Relaxed structures: Fm-3m SrCl2(110) on I-42d ZnSiAs2(110)

4 cells of SrCl2(110) on 3 of ZnSiAs2(110), with [001] along [1-11]; the film is strained by −1.6% and −4.1% in the plane and +2.9% along its normal. The learned potential PET-MAD placed the film on the substrate, for up to three pairs of terminations. DFT then relaxed up to 6 Å on each side of the interface, with the rest of the substrate held and the rest of the film rigid, and the same atoms of each slab alone.

The interface (72 As, 64 Cl, 36 Si, 32 Sr and 36 Zn atoms), relaxed in r2SCAN+rVV10:
240
Lattice="6.734 0 0 0.462 19.2036 0 0 0 57.6" pbc="T T F"
As 1.37 3.942 7.212
As 6.013 10.343 7.212
As 3.922 16.744 7.212
As 5.725 0.596 7.517
As 3.635 6.998 7.517
As 1.544 13.399 7.517
Zn 6.029 3.013 8.011
Si 1.563 6.024 8.034
Zn 3.938 9.414 8.011
Si 6.207 12.425 8.034
Zn 1.847 15.816 8.011
Si 4.116 18.827 8.034
As 2.271 0.794 9.508
Zn 2.264 3.272 9.455
Si 4.679 6.389 9.543
As 0.18 7.196 9.508
Zn 6.907 9.673 9.455
Si 2.588 12.79 9.543
As 4.823 13.597 9.508
Zn 4.816 16.075 9.455
Si 0.498 19.191 9.543
As 4.592 4.024 9.649
As 2.501 10.425 9.649
As 0.41 16.826 9.649
As 5.685 0.818 11.501
As 3.595 7.219 11.501
As 1.504 13.62 11.501
Zn 3.385 0.008 11.566
Si 5.686 3.183 11.563
As 1.19 3.961 11.579
Zn 1.294 6.41 11.566
Si 3.595 9.584 11.563
As 5.833 10.363 11.579
Zn 5.937 12.811 11.566
Si 1.504 15.985 11.563
As 3.742 16.764 11.579
Zn 0 0 13.525
Si 2.322 3.201 13.525
As 4.556 3.96 13.475
Zn 4.643 6.401 13.525
Si 0.231 9.602 13.525
As 2.466 10.362 13.475
Zn 2.553 12.802 13.525
Si 4.874 16.003 13.525
As 7.109 16.763 13.475
As 2.293 0.841 13.575
As 0.203 7.242 13.575
As 4.846 13.643 13.575
Si 3.367 0 15.502
Zn 5.689 3.201 15.502
As 1.248 4.041 15.452
Si 1.276 6.401 15.502
Zn 3.598 9.602 15.502
As 5.891 10.442 15.452
Si 5.92 12.802 15.502
Zn 1.507 16.003 15.502
As 3.8 16.843 15.452
As 5.602 0.76 15.552
As 3.511 7.161 15.552
As 1.42 13.562 15.552
As 2.235 0.76 17.429
As 6.878 7.161 17.429
As 4.787 13.562 17.429
Si 0 0 17.479
Zn 2.322 3.201 17.479
As 4.615 4.041 17.529
Si 4.643 6.401 17.479
Zn 0.231 9.602 17.479
As 2.524 10.442 17.529
Si 2.553 12.802 17.479
Zn 4.874 16.003 17.479
As 0.434 16.843 17.529
As 5.66 0.841 19.406
As 3.569 7.242 19.406
As 1.479 13.643 19.406
Zn 3.367 0 19.456
Si 5.689 3.201 19.456
As 1.189 3.96 19.506
Zn 1.276 6.401 19.456
Si 3.598 9.602 19.456
As 5.833 10.362 19.506
Zn 5.92 12.802 19.456
Si 1.507 16.003 19.456
As 3.742 16.763 19.506
Zn 0 0 21.433
Si 2.322 3.201 21.433
As 4.556 3.96 21.383
Zn 4.643 6.401 21.433
Si 0.231 9.602 21.433
As 2.466 10.362 21.383
Zn 2.553 12.802 21.433
Si 4.874 16.003 21.433
As 7.109 16.763 21.383
As 2.293 0.841 21.483
As 0.203 7.242 21.483
As 4.846 13.643 21.483
Si 3.367 0 23.41
Zn 5.689 3.201 23.41
As 1.248 4.041 23.36
Si 1.276 6.401 23.41
Zn 3.598 9.602 23.41
As 5.891 10.442 23.36
Si 5.92 12.802 23.41
Zn 1.507 16.003 23.41
As 3.8 16.843 23.36
As 5.602 0.76 23.46
As 3.511 7.161 23.46
As 1.42 13.562 23.46
As 6.871 7.163 25.335
Si 6.722 0.003 25.386
As 2.23 0.761 25.358
Zn 2.309 3.21 25.4
As 4.619 4.013 25.444
Si 4.645 6.368 25.354
Zn 0.258 9.613 25.368
As 2.554 10.426 25.437
Si 2.544 12.787 25.395
As 4.782 13.557 25.353
Zn 4.908 16.007 25.363
As 0.459 16.839 25.428
As 5.633 0.848 27.315
As 3.562 7.216 27.261
Si 3.667 9.564 27.344
As 1.49 13.618 27.341
Si 5.672 3.226 27.424
As 1.176 3.998 27.429
Zn 1.229 6.459 27.422
As 5.867 10.424 27.427
Si 1.534 15.981 27.361
As 3.747 16.828 27.391
Zn 3.313 0.085 27.476
Zn 5.889 12.904 27.455
Si 0.512 9.197 28.839
Si 5.149 15.676 28.814
Zn 5.03 6.235 28.89
Zn 0.8 18.995 28.939
Si 2.391 3.06 29.222
Zn 2.752 12.675 29.228
As 2.584 10.191 29.322
As 4.623 3.86 29.441
As 0.506 16.585 29.384
As 2.405 0.783 29.631
As 0.378 7.132 29.668
As 4.972 13.613 29.678
Cl 1.418 3.891 31.004
Cl 1.771 12.62 31.628
Cl 5.029 7.674 32.436
Cl 5.356 17.061 32.365
Sr 3.57 14.697 32.543
Sr 3.221 0.14 32.639
Sr 3.375 5.35 32.648
Sr 3.232 10.016 32.594
Cl 5.101 12.192 32.732
Cl 1.959 17.09 32.67
Cl 4.591 2.697 32.82
Cl 1.672 7.609 32.826
Cl 1.344 0.538 34.898
Cl 1.441 4.874 34.894
Sr 6.875 17.078 34.938
Sr 6.551 7.588 35.011
Cl 1.499 10.137 35.005
Cl 1.687 14.51 34.962
Cl 4.969 14.861 35.146
Cl 4.678 0.2 35.209
Sr 6.207 2.728 35.209
Cl 4.77 5.274 35.199
Cl 4.789 9.879 35.202
Sr 6.452 12.357 35.208
Sr 2.841 0.34 37.624
Cl 4.608 2.719 37.623
Cl 1.187 2.761 37.624
Sr 2.956 5.141 37.624
Cl 4.724 7.52 37.623
Cl 1.302 7.562 37.624
Sr 3.071 9.942 37.624
Cl 4.839 12.321 37.623
Cl 1.418 12.363 37.624
Sr 3.187 14.743 37.624
Cl 4.955 17.122 37.623
Cl 1.533 17.164 37.624
Cl 1.183 0.319 40.156
Cl 4.496 0.361 40.157
Sr 6.265 2.741 40.156
Cl 1.299 5.12 40.156
Cl 4.611 5.162 40.157
Sr 6.381 7.542 40.156
Cl 1.415 9.921 40.156
Cl 4.727 9.963 40.157
Sr 6.496 12.342 40.156
Cl 1.53 14.722 40.156
Cl 4.842 14.764 40.157
Sr 6.612 17.143 40.156
Sr 2.841 0.34 42.688
Cl 4.608 2.719 42.688
Cl 1.187 2.761 42.689
Sr 2.956 5.141 42.688
Cl 4.724 7.52 42.688
Cl 1.302 7.562 42.689
Sr 3.071 9.942 42.688
Cl 4.839 12.321 42.688
Cl 1.418 12.363 42.689
Sr 3.187 14.743 42.688
Cl 4.955 17.122 42.688
Cl 1.533 17.164 42.689
Cl 1.183 0.319 45.22
Cl 4.496 0.361 45.221
Sr 6.265 2.741 45.221
Cl 1.299 5.12 45.22
Cl 4.611 5.162 45.221
Sr 6.381 7.542 45.221
Cl 1.415 9.921 45.22
Cl 4.727 9.963 45.221
Sr 6.496 12.342 45.221
Cl 1.53 14.722 45.22
Cl 4.842 14.764 45.221
Sr 6.612 17.143 45.221
Cl 4.59 2.721 47.712
Cl 1.208 2.76 47.709
Cl 4.705 7.522 47.712
Cl 1.323 7.561 47.709
Cl 4.821 12.323 47.712
Cl 1.438 12.361 47.709
Cl 4.936 17.123 47.712
Cl 1.554 17.162 47.709
Sr 2.842 0.341 47.858
Sr 2.958 5.142 47.858
Sr 3.073 9.943 47.858
Sr 3.189 14.744 47.858
Sr 6.267 2.743 50.043
Sr 6.382 7.544 50.043
Sr 6.498 12.345 50.043
Sr 6.613 17.146 50.043
Cl 1.151 0.315 50.354
Cl 4.534 0.369 50.363
Cl 1.266 5.116 50.354
Cl 4.649 5.17 50.363
Cl 1.382 9.917 50.354
Cl 4.764 9.97 50.363
Cl 1.497 14.718 50.354
Cl 4.88 14.771 50.363

The strained slab of Fm-3m SrCl2(110) alone (64 Cl and 32 Sr atoms), relaxed in r2SCAN+rVV10:
96
Lattice="6.734 0 0 0.462 19.2036 0 0 0 32" pbc="T T F"
Cl 4.565 2.718 7.067
Cl 1.214 2.772 7.06
Cl 4.682 7.518 7.067
Cl 1.328 7.572 7.059
Cl 4.796 12.319 7.068
Cl 1.446 12.373 7.059
Cl 4.911 17.121 7.066
Cl 1.559 17.174 7.061
Sr 2.832 0.345 7.38
Sr 2.947 5.146 7.379
Sr 3.062 9.946 7.38
Sr 3.178 14.748 7.38
Sr 6.256 2.745 9.564
Sr 6.372 7.545 9.564
Sr 6.487 12.346 9.562
Sr 6.604 17.147 9.564
Cl 1.156 0.324 9.713
Cl 4.507 0.362 9.714
Cl 1.271 5.124 9.712
Cl 4.62 5.163 9.714
Cl 1.386 9.925 9.712
Cl 4.736 9.964 9.714
Cl 1.502 14.725 9.712
Cl 4.853 14.766 9.714
Sr 2.828 0.343 12.203
Cl 4.596 2.722 12.202
Cl 1.174 2.764 12.203
Sr 2.944 5.144 12.203
Cl 4.712 7.523 12.202
Cl 1.29 7.565 12.203
Sr 3.059 9.945 12.203
Cl 4.827 12.324 12.202
Cl 1.405 12.366 12.203
Sr 3.175 14.746 12.203
Cl 4.942 17.125 12.202
Cl 1.521 17.167 12.203
Cl 1.171 0.322 14.735
Cl 4.484 0.364 14.735
Sr 6.253 2.744 14.735
Cl 1.287 5.123 14.735
Cl 4.599 5.165 14.735
Sr 6.369 7.544 14.735
Cl 1.402 9.924 14.735
Cl 4.715 9.966 14.735
Sr 6.484 12.345 14.735
Cl 1.518 14.724 14.735
Cl 4.83 14.767 14.735
Sr 6.6 17.146 14.735
Sr 2.828 0.343 17.267
Cl 4.596 2.722 17.267
Cl 1.174 2.764 17.268
Sr 2.944 5.144 17.267
Cl 4.712 7.523 17.267
Cl 1.29 7.565 17.268
Sr 3.059 9.945 17.267
Cl 4.827 12.324 17.267
Cl 1.405 12.366 17.268
Sr 3.175 14.746 17.267
Cl 4.942 17.125 17.267
Cl 1.521 17.167 17.268
Cl 1.171 0.322 19.799
Cl 4.484 0.364 19.8
Sr 6.253 2.744 19.8
Cl 1.287 5.123 19.799
Cl 4.599 5.165 19.8
Sr 6.369 7.544 19.8
Cl 1.402 9.924 19.799
Cl 4.715 9.966 19.8
Sr 6.484 12.345 19.8
Cl 1.518 14.724 19.799
Cl 4.83 14.767 19.8
Sr 6.6 17.146 19.8
Cl 4.578 2.724 22.291
Cl 1.195 2.763 22.288
Cl 4.693 7.525 22.291
Cl 1.311 7.563 22.288
Cl 4.809 12.325 22.291
Cl 1.426 12.364 22.288
Cl 4.924 17.126 22.291
Cl 1.542 17.165 22.288
Sr 2.83 0.344 22.437
Sr 2.946 5.145 22.437
Sr 3.061 9.946 22.437
Sr 3.177 14.746 22.437
Sr 6.254 2.746 24.621
Sr 6.37 7.547 24.621
Sr 6.485 12.348 24.621
Sr 6.601 17.148 24.621
Cl 1.139 0.318 24.933
Cl 4.521 0.372 24.941
Cl 1.254 5.119 24.933
Cl 4.637 5.173 24.941
Cl 1.37 9.92 24.933
Cl 4.752 9.973 24.941
Cl 1.485 14.72 24.933
Cl 4.868 14.774 24.941
